Relaxed point defects in Na11Zr24N36 (Cm)

Each is one defect in a periodic cell, named by the atoms that it adds and removes. Nearby atoms may have rearranged, and its site needn't be the most stable one. Unless it was free, the lattice is the bulk crystal's, which may come from another functional.

One interstitial H atom (HN36Na11Zr24), relaxed in r2SCAN with the lattice free:
72
Lattice="2.3417 0.829 -8.6024 5.7113 -9.8061 0.6478 -22.7604 19.6202 -0.6987" pbc="T T T"
Zr -19.466 18.859 -7.724
Zr -8.073 9.035 -7.418
Zr -10.908 10.67 -7.42
Zr -13.771 12.291 -7.407
Zr -16.609 13.95 -7.445
Zr -2.383 2.496 -7.092
Zr -5.222 4.124 -7.073
Zr -8.068 5.767 -7.081
Zr -10.908 7.406 -7.103
Zr 0.473 0.862 -7.038
Zr 0.471 -2.413 -6.763
Zr 3.31 -4.04 -6.747
N -18.459 17.309 -6.678
N -12.73 10.761 -6.39
N -15.626 12.424 -6.393
N -7.082 7.489 -6.333
N -9.914 9.126 -6.347
N 1.438 -0.707 -6.017
N -1.377 0.958 -6.002
N -4.213 2.591 -6.014
N -7.065 4.222 -6.011
N -9.908 5.863 -6.032
N 4.315 -5.584 -5.677
N 1.472 -3.953 -5.68
Na -17.395 15.848 -4.826
Na -6.014 6.019 -4.47
Na -8.865 7.661 -4.483
Na -11.772 9.344 -4.49
Na -3.161 1.126 -4.154
Na -6.084 2.713 -4.15
Na -8.846 4.306 -4.154
Na 2.519 -2.064 -4.132
Na -0.325 -0.543 -4.147
Na 5.371 -7.021 -3.829
Na 2.532 -5.409 -3.82
H -15.762 11.017 -3.567
N -16.317 14.373 -2.958
N -19.164 16 -2.97
N -16.329 11.096 -2.714
N -4.947 4.563 -2.62
N -7.782 6.209 -2.618
N -10.629 7.833 -2.638
N -13.474 9.445 -2.583
N 0.759 -1.972 -2.267
N -2.089 -0.333 -2.284
N -4.948 1.295 -2.306
N -7.776 2.966 -2.26
N 3.606 -6.887 -1.955
Zr -12.508 11.198 -1.888
Zr -18.162 14.464 -1.892
Zr -15.28 12.897 -1.842
Zr -9.622 6.307 -1.561
Zr -12.455 7.913 -1.553
Zr -1.144 1.391 -1.502
Zr -3.96 3.018 -1.544
Zr -6.771 4.674 -1.538
Zr -15.263 9.508 -1.512
Zr 1.76 -3.529 -1.201
Zr -1.087 -1.875 -1.201
Zr -3.943 -0.242 -1.223
N -14.293 11.34 -0.359
N -17.131 12.961 -0.379
N -11.432 9.7 -0.345
N -0.067 -0.094 0.003
N -2.906 1.528 -0.036
N -5.745 3.162 -0.009
N -8.614 4.784 -0.021
N -11.44 6.433 -0.027
N -14.285 8.07 -0.042
N 2.78 -5.001 0.322
N -0.062 -3.383 0.323
N -2.905 -1.749 0.307
